Relaxed structures from a DFT study of these cases:
- Ni on Al's site in CuAl (C2/m)
- Ni on Cu's site in CuAl (C2/m)

They can include metastable forms and reference structures, such as a clean host or a free molecule. Learned potentials proposed many of the starting structures, and made any amorphous part.

A periodic cell (Al119Cu120Ni), relaxed in r2SCAN:
240
Lattice="-8.0556 -12.1939 -5.623 -8.0556 12.1939 -5.623 15.8991 0 -5.6252" pbc="T T T"
Cu -0.209 0 -16.866
Cu -2.417 0 -15.587
Al -0.16 0 -14.275
Al -2.178 -2.031 -14.062
Al -2.178 2.031 -14.062
Al -4.2 0 -13.856
Al 1.798 -2.032 -13.844
Al 1.798 2.032 -13.844
Cu 5.691 -8.131 -12.592
Cu -0.289 -6.099 -12.595
Cu 5.696 -4.067 -12.598
Cu -0.293 -2.034 -12.598
Cu -6.281 0 -12.597
Cu 5.698 0 -12.602
Cu -0.293 2.034 -12.598
Cu 5.696 4.067 -12.598
Cu -0.289 6.099 -12.595
Cu 5.691 8.131 -12.592
Cu 4.047 -6.094 -12.533
Cu -1.939 -4.064 -12.534
Cu -7.925 -2.033 -12.527
Cu 4.051 -2.033 -12.529
Cu -1.939 0 -12.53
Cu -7.925 2.033 -12.527
Cu 4.051 2.033 -12.529
Cu -1.939 4.064 -12.534
Cu 4.047 6.094 -12.533
Al 6.401 -10.158 -11.272
Al 0.404 -8.133 -11.277
Al 6.39 -6.098 -11.274
Al 0.402 -4.066 -11.272
Al -5.585 -2.032 -11.27
Al 6.389 -2.034 -11.273
Al -11.571 0 -11.272
Al 0.402 0 -11.272
Al -5.585 2.032 -11.27
Al 6.389 2.034 -11.273
Al 0.402 4.066 -11.272
Al 6.39 6.098 -11.274
Al 0.404 8.133 -11.277
Al 6.401 10.158 -11.272
Al 3.312 -8.134 -11.222
Al -2.68 -6.099 -11.226
Cu 1.856 -6.1 -11.248
Cu -4.134 -4.066 -11.247
Al 3.308 -4.066 -11.219
Cu 7.842 -4.065 -11.242
Cu -10.122 -2.034 -11.246
Al -2.683 -2.032 -11.224
Cu 1.854 -2.034 -11.248
Al -8.67 0 -11.222
Cu -4.134 0 -11.247
Al 3.303 0 -11.222
Cu -10.122 2.034 -11.246
Al -2.683 2.032 -11.224
Cu 1.854 2.034 -11.248
Cu -4.134 4.066 -11.247
Al 3.308 4.066 -11.219
Cu 7.842 4.065 -11.242
Al -2.68 6.099 -11.226
Cu 1.856 6.1 -11.248
Al 3.312 8.134 -11.222
Cu 5.651 -8.13 -9.96
Cu -0.34 -6.098 -9.963
Cu -6.328 -4.064 -9.961
Cu 5.651 -4.063 -9.959
Cu -12.319 -2.033 -9.965
Cu -0.342 -2.033 -9.967
Cu -6.329 0 -9.964
Cu 5.633 0 -9.973
Cu -12.319 2.033 -9.965
Cu -0.342 2.033 -9.967
Cu -6.328 4.064 -9.961
Cu 5.651 4.063 -9.959
Cu -0.34 6.098 -9.963
Cu 5.651 8.13 -9.96
Cu 3.998 -10.189 -9.911
Cu -1.988 -8.129 -9.899
Cu 4.004 -6.101 -9.898
Cu -1.989 -4.066 -9.898
Cu -7.975 -2.034 -9.896
Cu 3.999 -2.034 -9.894
Cu -13.966 0 -9.892
Cu -1.986 0 -9.897
Cu -7.975 2.034 -9.896
Cu 3.999 2.034 -9.894
Cu -1.989 4.066 -9.898
Cu 4.004 6.101 -9.898
Cu -1.988 8.129 -9.899
Cu 3.998 10.189 -9.911
Al -4.081 -8.131 -8.653
Al 7.901 -8.126 -8.653
Al 7.88 0 -8.681
Al -4.081 8.131 -8.653
Al 7.901 8.126 -8.653
Al 1.912 -10.162 -8.65
Al -10.065 -6.113 -8.645
Al 1.912 -6.096 -8.65
Al -4.078 -4.062 -8.647
Al 7.93 -4.022 -8.642
Al -10.066 -2.032 -8.65
Al 1.908 -2.033 -8.65
Al -4.068 0 -8.639
Al -10.066 2.032 -8.65
Al 1.908 2.033 -8.65
Al 7.93 4.022 -8.642
Al -4.078 4.062 -8.647
Al -10.065 6.113 -8.645
Al 1.912 6.096 -8.65
Al 1.912 10.162 -8.65
Al -0.104 -8.132 -8.438
Al -6.107 -6.104 -8.431
Al 5.895 -6.09 -8.441
Al -12.083 -4.066 -8.434
Al -0.109 -4.062 -8.433
Al -6.09 -2.031 -8.432
Al 5.887 -2.028 -8.434
Al -12.083 0 -8.434
Al -0.11 0 -8.432
Al -6.09 2.031 -8.432
Al 5.887 2.028 -8.434
Al -12.083 4.066 -8.434
Al -0.109 4.062 -8.433
Al -6.107 6.104 -8.431
Al 5.895 6.09 -8.441
Al -0.104 8.132 -8.438
Al -2.12 -10.161 -8.221
Al -8.142 -8.172 -8.229
Al 3.866 -8.132 -8.224
Al -2.125 -6.098 -8.222
Al 9.853 -6.081 -8.226
Al -8.114 -4.068 -8.218
Al 3.868 -4.063 -8.218
Al -2.125 -2.032 -8.221
Al 9.964 -1.828 -8.17
Al -8.108 0 -8.219
Al 3.866 0 -8.216
Al 9.964 1.828 -8.17
Al -2.125 2.032 -8.221
Al -8.114 4.068 -8.218
Al 3.868 4.063 -8.218
Al -2.125 6.098 -8.222
Al 9.853 6.081 -8.226
Al 3.866 8.132 -8.224
Al -8.142 8.172 -8.229
Al -2.12 10.161 -8.221
Cu -4.211 -10.16 -6.977
Cu 1.777 -8.128 -6.974
Cu -4.216 -6.093 -6.973
Cu 1.776 -4.065 -6.973
Cu -4.21 -2.004 -6.96
Cu 7.796 -2.025 -7
Cu 1.774 0 -6.972
Cu -4.21 2.004 -6.96
Cu 7.796 2.025 -7
Cu 1.776 4.065 -6.973
Cu -4.216 6.093 -6.973
Cu 1.777 8.128 -6.974
Cu -4.211 10.16 -6.977
Cu -5.864 -8.131 -6.912
Cu 0.127 -6.096 -6.908
Cu -5.863 -4.064 -6.911
Cu 6.125 -4.061 -6.912
Cu 12.145 -2.062 -6.893
Cu 0.13 -2.031 -6.901
Cu -5.851 0 -6.907
Cu 6.122 0 -6.904
Cu 13.753 0 -6.934
Cu 0.13 2.031 -6.901
Cu 12.145 2.062 -6.893
Cu -5.863 4.064 -6.911
Cu 6.125 4.061 -6.912
Cu 0.127 6.096 -6.908
Cu -5.864 8.131 -6.912
Al 11.362 0 -5.817
Al -3.52 -8.128 -5.652
Al 8.464 0 -5.654
Al -3.52 8.128 -5.652
Al -6.601 -10.16 -5.599
Cu -8.054 -8.129 -5.629
Al -0.614 -8.128 -5.599
Al -6.602 -6.096 -5.598
Cu -2.068 -6.094 -5.624
Al 2.468 -6.095 -5.645
Al -3.524 -4.06 -5.649
Al -0.616 -4.06 -5.594
Cu 3.922 -4.063 -5.624
Al -6.613 -2.036 -5.599
Cu -2.068 -2.034 -5.641
Al 2.466 -2.032 -5.644
Al 5.378 -2.032 -5.605
Cu 9.912 -2.034 -5.607
Cu -8.059 0 -5.628
Al -0.621 0 -5.594
Cu 3.922 0 -5.624
Al -6.613 2.036 -5.599
Cu -2.068 2.034 -5.641
Al 2.466 2.032 -5.644
Al 5.378 2.032 -5.605
Cu 9.912 2.034 -5.607
Al -3.524 4.06 -5.649
Al -0.616 4.06 -5.594
Cu 3.922 4.063 -5.624
Al -6.602 6.096 -5.598
Cu -2.068 6.094 -5.624
Al 2.468 6.095 -5.645
Cu -8.054 8.129 -5.629
Al -0.614 8.128 -5.599
Al -6.601 10.16 -5.599
Al -3.518 0 -5.431
Cu -4.301 -2.062 -4.355
Cu -4.301 2.062 -4.355
Cu -5.908 -8.127 -4.274
Cu -4.259 -6.1 -4.338
Cu 0.077 -6.095 -4.276
Cu -5.903 -4.063 -4.279
Cu 1.718 -4.061 -4.336
Cu 7.714 -2.031 -4.347
Cu -5.91 0 -4.314
Cu 1.721 0 -4.344
Cu 6.07 0 -4.276
Cu 7.714 2.031 -4.347
Cu -5.903 4.063 -4.279
Cu 1.718 4.061 -4.336
Cu -4.259 6.1 -4.338
Cu 0.077 6.095 -4.276
Cu -5.908 8.127 -4.274
Cu 0.047 -2.025 -4.249
Cu 0.047 2.025 -4.249
Al -2.12 -1.828 -3.078
Al -2.12 1.828 -3.078
Al 3.977 0 -3.032
Al -4.028 -4.051 -2.811
Al 1.956 -2.028 -2.814
Ni -4.028 0 -2.811
Al 7.953 0 -2.816
Al 1.956 2.028 -2.814
Al -4.028 4.051 -2.811
Al -0.036 0 -2.567
Cu 2.21 0 -1.275

A periodic cell (Al119Cu120Ni), relaxed in r2SCAN:
240
Lattice="-8.0556 -12.1939 -5.623 -8.0556 12.1939 -5.623 15.8991 0 -5.6252" pbc="T T T"
Cu -2.395 -0.023 -15.596
Al -0.149 0.01 -14.277
Al 3.816 -4.063 -14.058
Al -2.138 -2.032 -14.098
Al 3.816 -0.002 -14.058
Al -2.172 2.029 -14.061
Al -4.185 -0.006 -13.858
Al 1.799 -2.032 -13.846
Al 1.803 2.039 -13.841
Cu 5.699 -8.119 -12.589
Cu -0.289 -6.098 -12.598
Cu 5.7 -4.062 -12.597
Cu -0.289 -2.032 -12.599
Cu -6.276 0.001 -12.604
Cu 5.7 -0.002 -12.597
Cu -0.289 2.034 -12.598
Cu 5.699 4.055 -12.589
Cu -0.288 6.098 -12.598
Cu 4.042 6.101 -12.559
Cu 4.052 -6.094 -12.528
Cu -1.934 -4.064 -12.537
Cu -7.926 -2.032 -12.535
Cu 4.051 -2.032 -12.526
Cu -1.934 0 -12.537
Cu -7.927 2.033 -12.531
Cu 4.052 2.03 -12.528
Cu -1.941 4.064 -12.533
Cu 5.668 8.057 -12.521
Al 6.428 10.162 -11.508
Al 6.404 -10.145 -11.253
Al 0.403 -8.131 -11.272
Al 6.396 -6.091 -11.268
Cu -4.13 -4.063 -11.258
Al 0.401 -4.065 -11.27
Al -5.583 -2.032 -11.278
Al 6.395 -2.032 -11.27
Al -11.584 0.001 -11.278
Cu -4.13 -0.002 -11.258
Al 0.401 0 -11.27
Al -5.585 2.033 -11.274
Al 6.396 2.026 -11.268
Al 0.403 4.066 -11.272
Cu 1.857 6.098 -11.251
Al 6.404 6.08 -11.253
Al 0.402 8.129 -11.274
Al 3.312 -8.132 -11.225
Cu 7.851 -8.117 -11.241
Al -2.682 -6.097 -11.226
Cu 1.856 -6.099 -11.244
Al 3.306 -4.064 -11.219
Cu -10.125 -2.032 -11.249
Al -2.672 -2.032 -11.237
Cu 1.854 -2.032 -11.245
Al -8.674 0.001 -11.226
Al 3.306 0 -11.219
Cu -10.126 2.033 -11.247
Al -2.682 2.033 -11.226
Cu 1.856 2.034 -11.244
Cu -4.137 4.068 -11.244
Al 3.312 4.068 -11.225
Cu 7.851 4.052 -11.241
Al -2.684 6.098 -11.223
Al 3.302 8.126 -11.248
Cu 5.649 -8.125 -9.957
Cu -0.342 -6.098 -9.965
Cu -6.332 -4.066 -9.973
Cu 5.649 -4.063 -9.961
Cu -12.32 -2.032 -9.967
Cu -0.341 -2.032 -9.955
Cu -6.332 0.001 -9.973
Cu 5.649 -0.002 -9.961
Cu -12.315 2.034 -9.959
Cu -0.342 2.033 -9.965
Cu -6.333 4.065 -9.961
Cu 5.649 4.06 -9.957
Cu -0.342 6.096 -9.964
Cu 5.661 8.152 -9.973
Cu 4.005 -10.165 -9.905
Cu -1.989 -8.129 -9.897
Cu 4 -6.097 -9.893
Cu -1.988 -4.065 -9.897
Cu -7.98 -2.032 -9.901
Cu 4 -2.032 -9.891
Cu -13.96 0.001 -9.899
Cu -1.988 0 -9.897
Cu -7.978 2.031 -9.897
Cu 4 2.032 -9.893
Cu -1.989 4.065 -9.897
Cu 4.005 6.1 -9.905
Cu -1.989 8.13 -9.897
Cu 4.007 10.162 -9.904
Al 1.913 -10.164 -8.656
Al -4.084 -8.138 -8.653
Al -4.082 -4.063 -8.661
Al 7.91 -4.055 -8.651
Al -10.067 -2.032 -8.65
Al -4.082 -0.001 -8.661
Al 7.91 -0.009 -8.651
Al -4.084 4.073 -8.653
Al 1.913 6.099 -8.656
Al -4.083 8.123 -8.651
Al 7.906 8.119 -8.654
Al 1.915 10.162 -8.657
Al 7.91 -8.117 -8.645
Al -10.066 -6.095 -8.649
Al 1.909 -6.097 -8.646
Al 1.911 -2.032 -8.644
Al -10.066 2.03 -8.649
Al 1.909 2.032 -8.646
Al 7.91 4.053 -8.645
Al -10.043 6.082 -8.63
Al -0.107 -8.128 -8.435
Al -6.096 -6.095 -8.435
Al 5.886 -6.092 -8.434
Al -0.109 -4.069 -8.432
Al -6.102 -2.032 -8.441
Al 5.884 -2.032 -8.433
Al -0.109 0.004 -8.432
Al -6.096 2.031 -8.435
Al 5.886 2.028 -8.434
Al -12.08 4.067 -8.431
Al -0.107 4.063 -8.435
Al -6.138 6.108 -8.412
Al 5.883 6.1 -8.438
Al -0.107 8.129 -8.436
Al -2.126 -10.164 -8.219
Al -8.114 -8.122 -8.218
Al 3.865 -8.13 -8.217
Al -2.127 -6.099 -8.221
Al 9.869 -6.06 -8.216
Al -8.11 -4.063 -8.22
Al 3.863 -4.067 -8.214
Al -2.121 -2.032 -8.21
Al 9.891 -2.032 -8.211
Al -8.11 -0.001 -8.22
Al 3.863 0.002 -8.214
Al -2.127 2.035 -8.221
Al 9.869 1.995 -8.216
Al -8.114 4.057 -8.218
Al 3.865 4.065 -8.217
Al -2.126 6.099 -8.219
Al 9.859 6.09 -8.218
Al 3.871 8.135 -8.235
Al -2.126 10.162 -8.222
Cu -4.222 -10.161 -6.975
Cu 1.774 -8.127 -6.973
Cu -4.217 -6.102 -6.973
Cu 1.77 -4.064 -6.962
Cu -4.214 -2.032 -7
Cu 7.77 -2.032 -6.98
Cu 1.77 -0.001 -6.962
Cu -4.217 2.038 -6.973
Cu 7.767 2.031 -6.975
Cu 1.774 4.063 -6.973
Cu -4.222 6.096 -6.975
Cu 1.779 8.129 -6.981
Cu -4.218 10.162 -6.975
Cu -5.862 -8.127 -6.907
Cu 0.125 -6.096 -6.902
Cu -5.86 -4.062 -6.904
Cu 6.117 -4.063 -6.906
Cu 0.121 -2.032 -6.915
Cu 12.094 -2.032 -6.866
Cu -5.86 -0.002 -6.904
Cu 6.117 -0.001 -6.906
Cu 13.724 0.072 -6.898
Cu 0.125 2.031 -6.902
Cu 12.098 2.029 -6.936
Cu -5.862 4.063 -6.907
Cu 6.115 4.065 -6.91
Cu 0.128 6.096 -6.908
Cu -5.886 8.134 -6.931
Al -3.511 -4.063 -5.689
Al -3.511 -0.002 -5.689
Al 8.457 0.001 -5.651
Al 2.471 6.097 -5.651
Al -3.528 8.128 -5.655
Cu -8.047 -12.184 -5.623
Al -6.596 -10.159 -5.588
Al -3.526 -8.125 -5.639
Al -0.617 -8.13 -5.597
Al -6.586 -6.088 -5.584
Cu -2.07 -6.099 -5.623
Al 2.462 -6.093 -5.633
Cu -8.049 -4.063 -5.618
Al -0.631 -4.059 -5.584
Cu 3.916 -4.064 -5.618
Al -6.604 -2.032 -5.59
Cu -2.072 -2.032 -5.593
Al 2.453 -2.032 -5.631
Al 5.368 -2.032 -5.598
Cu 9.908 -2.032 -5.624
Cu -8.049 -0.001 -5.618
Al -0.631 -0.006 -5.584
Cu 3.916 -0.001 -5.618
Al 11.358 0.003 -5.625
Al -6.586 2.023 -5.584
Cu -2.07 2.035 -5.623
Al 2.462 2.029 -5.633
Al 5.371 2.032 -5.6
Cu 9.912 2.031 -5.628
Al -3.526 4.06 -5.639
Al -0.617 4.065 -5.597
Cu 3.918 4.062 -5.621
Al -6.596 6.094 -5.588
Cu -2.071 6.097 -5.624
Cu -8.047 8.12 -5.623
Al -0.619 8.128 -5.603
Al -6.605 10.162 -5.603
Cu -4.293 -2.032 -4.42
Cu -5.902 -8.122 -4.272
Cu -4.24 -6.074 -4.31
Cu 0.073 -6.089 -4.277
Cu 1.712 -4.074 -4.308
Cu 0.086 -2.032 -4.319
Cu 7.715 -2.032 -4.344
Cu 1.712 0.01 -4.308
Cu 6.067 0 -4.274
Cu -4.24 2.009 -4.31
Cu 0.073 2.024 -4.277
Cu 7.714 2.033 -4.341
Cu -5.902 4.057 -4.272
Cu 1.722 4.064 -4.338
Cu -4.26 6.096 -4.336
Cu 0.078 6.098 -4.274
Cu -5.904 8.129 -4.276
Cu -5.879 -4.063 -4.249
Cu -5.879 -0.002 -4.249
Al 3.973 0.007 -3.028
Al -1.987 2.047 -3.007
Al -3.841 -3.934 -2.905
Ni -2.004 -2.032 -2.894
Al -3.841 -0.13 -2.905
Al 1.961 -2.032 -2.824
Al 7.949 0.001 -2.813
Al 1.918 2.022 -2.789
Al -4.025 4.062 -2.808
Al -0.194 -3.881 -2.63
Al -0.194 -0.184 -2.63
Cu 2.169 -0.005 -1.308

A periodic cell (Al119Cu120Ni), relaxed in r2SCAN:
240
Lattice="-8.0556 -12.1939 -5.623 -8.0556 12.1939 -5.623 15.8991 0 -5.6252" pbc="T T T"
Cu -2.429 0.035 -15.607
Al -2.03 -2.032 -14.27
Al -0.145 0.023 -14.305
Al -2.174 2.035 -14.071
Al 1.792 -2.032 -13.852
Al -4.178 -0.027 -13.852
Al 1.804 2.037 -13.847
Cu 5.698 -8.123 -12.598
Cu -0.291 -6.1 -12.603
Cu -1.932 -4.054 -12.577
Cu 5.699 -4.062 -12.603
Cu -0.303 -2.032 -12.609
Cu -6.274 0 -12.605
Cu -1.932 -0.011 -12.577
Cu 5.699 -0.003 -12.603
Cu -0.291 2.035 -12.603
Cu 5.698 4.059 -12.598
Cu -0.295 6.097 -12.598
Cu 5.693 8.153 -12.556
Cu 4.054 -6.095 -12.531
Cu -7.921 -2.032 -12.532
Cu 4.053 -2.032 -12.53
Cu -7.927 2.034 -12.53
Cu 4.054 2.03 -12.531
Cu -1.942 4.065 -12.536
Cu 4.044 6.094 -12.53
Al 6.38 -10.147 -11.28
Al 0.398 -8.128 -11.272
Cu 1.852 -6.094 -11.252
Al 6.394 -6.091 -11.272
Cu -4.124 -4.06 -11.263
Al 0.394 -4.064 -11.28
Al -5.578 -2.032 -11.281
Al -2.663 -2.032 -11.281
Cu 1.851 -2.032 -11.256
Al 6.396 -2.032 -11.273
Al -11.572 0.001 -11.271
Cu -4.124 -0.005 -11.263
Al 0.394 -0.001 -11.28
Al -5.581 2.03 -11.277
Cu 1.852 2.029 -11.252
Al 6.394 2.027 -11.272
Al 0.398 4.064 -11.272
Al 6.38 6.082 -11.28
Al 0.396 8.128 -11.271
Cu 7.826 -12.146 -11.237
Al 3.302 -8.125 -11.225
Al -2.674 -6.09 -11.236
Al 3.305 -4.063 -11.225
Cu -10.121 -2.032 -11.245
Al -8.668 0 -11.224
Al 3.305 -0.002 -11.225
Cu -10.119 2.033 -11.246
Al -2.674 2.025 -11.236
Cu -4.134 4.064 -11.247
Al 3.302 4.06 -11.225
Al -2.684 6.097 -11.219
Cu 1.848 6.096 -11.247
Al 3.308 8.129 -11.219
Cu 7.826 8.082 -11.237
Ni 6.412 10.162 -11.139
Cu 5.645 -8.117 -9.963
Cu -0.342 -6.095 -9.964
Cu -6.323 -4.062 -9.97
Cu 5.645 -4.061 -9.967
Cu -12.343 -2.032 -9.986
Cu -0.343 -2.032 -9.977
Cu -6.323 -0.002 -9.97
Cu 5.645 -0.004 -9.967
Cu -12.311 2.035 -9.961
Cu -0.342 2.03 -9.964
Cu -6.327 4.065 -9.959
Cu 5.645 4.052 -9.963
Cu -0.346 6.095 -9.962
Cu 5.627 8.094 -9.984
Cu 3.992 -10.151 -9.901
Cu -1.989 -8.124 -9.899
Cu 3.997 -6.093 -9.897
Cu -1.985 -4.058 -9.912
Cu -7.974 -2.032 -9.897
Cu 3.995 -2.032 -9.895
Cu -13.954 -0.008 -9.909
Cu -1.985 -0.007 -9.912
Cu -7.972 2.031 -9.897
Cu 3.997 2.028 -9.897
Cu -1.989 4.059 -9.899
Cu 3.992 6.086 -9.901
Cu -1.995 8.129 -9.891
Cu 4 10.162 -9.917
Al 7.901 -8.124 -8.653
Al -10.062 -6.094 -8.65
Al 1.907 -6.093 -8.651
Al -4.073 -4.062 -8.657
Al -10.07 -2.032 -8.657
Al -4.073 -0.003 -8.657
Al -10.062 2.03 -8.65
Al 1.907 2.028 -8.651
Al 7.901 4.059 -8.653
Al 7.91 8.107 -8.682
Al 1.914 10.162 -8.663
Al 1.912 -10.167 -8.649
Al -4.077 -8.13 -8.649
Al 7.898 -4.06 -8.65
Al 1.903 -2.032 -8.649
Al 7.898 -0.004 -8.65
Al -4.077 4.065 -8.649
Al -10.063 6.114 -8.634
Al 1.912 6.102 -8.649
Al -4.086 8.134 -8.64
Al -0.106 -8.128 -8.435
Al -6.091 -6.095 -8.436
Al 5.879 -6.091 -8.435
Al -12.086 -4.061 -8.436
Al -0.11 -4.059 -8.435
Al -6.089 -2.032 -8.437
Al 5.88 -2.032 -8.435
Al -12.086 -0.004 -8.436
Al -0.11 -0.005 -8.435
Al -6.091 2.03 -8.436
Al 5.879 2.026 -8.435
Al -12.081 4.066 -8.434
Al -0.106 4.064 -8.435
Al -6.099 6.104 -8.424
Al 5.882 6.095 -8.448
Al -0.105 8.13 -8.437
Al -2.125 -10.163 -8.218
Al -8.112 -8.129 -8.219
Al 3.86 -8.131 -8.222
Al -2.123 -6.093 -8.221
Al 9.855 -6.091 -8.218
Al -8.106 -4.061 -8.22
Al 3.862 -4.063 -8.218
Al -2.12 -2.032 -8.222
Al 9.866 -2.032 -8.204
Al -8.106 -0.003 -8.22
Al 3.862 -0.002 -8.218
Al -2.123 2.029 -8.221
Al 9.855 2.026 -8.218
Al -8.112 4.064 -8.219
Al 3.86 4.066 -8.222
Al -2.125 6.098 -8.218
Al 9.86 6.093 -8.224
Al -8.113 8.137 -8.18
Al 3.878 8.156 -8.229
Al -2.124 10.162 -8.214
Cu -4.212 -10.159 -6.97
Cu 1.773 -8.127 -6.971
Cu -4.21 -6.093 -6.974
Cu 1.772 -4.063 -6.971
Cu -4.206 -2.032 -6.973
Cu 7.763 -2.032 -6.976
Cu 1.772 -0.002 -6.971
Cu -4.21 2.029 -6.974
Cu 7.761 2.032 -6.975
Cu 1.773 4.063 -6.971
Cu -4.212 6.094 -6.97
Cu 1.781 8.129 -6.982
Cu -4.215 10.162 -6.966
Cu -5.86 -8.129 -6.906
Cu 0.126 -6.094 -6.906
Cu -5.854 -4.062 -6.906
Cu 6.113 -4.064 -6.903
Cu 0.123 -2.032 -6.893
Cu 12.117 -2.032 -6.864
Cu -5.854 -0.002 -6.906
Cu 6.113 -0.001 -6.903
Cu 13.749 -0.024 -6.933
Cu 0.126 2.029 -6.906
Cu 12.1 2.035 -6.907
Cu -5.86 4.064 -6.906
Cu 6.114 4.064 -6.913
Cu 0.128 6.095 -6.907
Cu -5.86 8.147 -6.88
Al 2.475 6.099 -5.654
Al -6.602 -10.161 -5.591
Cu -8.054 -8.122 -5.622
Al -3.517 -8.126 -5.648
Al -0.612 -8.126 -5.596
Al -6.597 -6.093 -5.597
Cu -2.067 -6.095 -5.617
Al 2.464 -6.095 -5.642
Cu -8.051 -4.062 -5.621
Al -3.519 -4.062 -5.64
Al -0.617 -4.063 -5.589
Cu 3.916 -4.064 -5.618
Al -6.593 -2.032 -5.595
Cu -2.068 -2.032 -5.594
Al 2.46 -2.032 -5.633
Al 5.368 -2.032 -5.595
Cu 9.896 -2.032 -5.621
Cu -8.051 -0.003 -5.621
Al -3.519 -0.003 -5.64
Al -0.617 -0.002 -5.589
Cu 3.916 -0.001 -5.618
Al 8.452 0.001 -5.648
Al 11.364 0 -5.596
Al -6.597 2.028 -5.597
Cu -2.067 2.03 -5.617
Al 2.464 2.031 -5.642
Al 5.371 2.032 -5.596
Cu 9.903 2.033 -5.624
Cu -8.054 4.057 -5.622
Al -3.517 4.061 -5.648
Al -0.612 4.062 -5.596
Cu 3.921 4.066 -5.624
Al -6.602 6.097 -5.591
Cu -2.064 6.096 -5.623
Al -3.517 8.128 -5.648
Al -0.612 8.13 -5.601
Al -6.813 10.162 -5.574
Cu -5.907 -8.127 -4.272
Cu -4.26 -6.094 -4.333
Cu 0.077 -6.094 -4.265
Cu -5.902 -4.062 -4.262
Cu 1.717 -4.064 -4.329
Cu -4.251 -2.032 -4.323
Cu 0.072 -2.032 -4.26
Cu 7.706 -2.032 -4.34
Cu -5.902 -0.003 -4.262
Cu 1.717 -0.001 -4.329
Cu 6.061 0.001 -4.268
Cu -4.26 2.029 -4.333
Cu 0.077 2.03 -4.265
Cu 7.71 2.034 -4.339
Cu -5.907 4.063 -4.272
Cu 1.728 4.065 -4.336
Cu -4.255 6.094 -4.338
Cu 0.084 6.098 -4.274
Cu -5.898 8.137 -4.286
Al 3.97 -0.004 -3.017
Al -2.008 2.016 -3.011
Al -1.968 -2.032 -2.916
Al -4.009 -4.055 -2.8
Al 1.947 -2.032 -2.789
Al -4.009 -0.01 -2.8
Al 7.951 -0.001 -2.814
Al 1.957 2.025 -2.801
Al -4.025 4.063 -2.811
Al -0.057 -0.008 -2.557
Cu 2.195 -0.018 -1.257
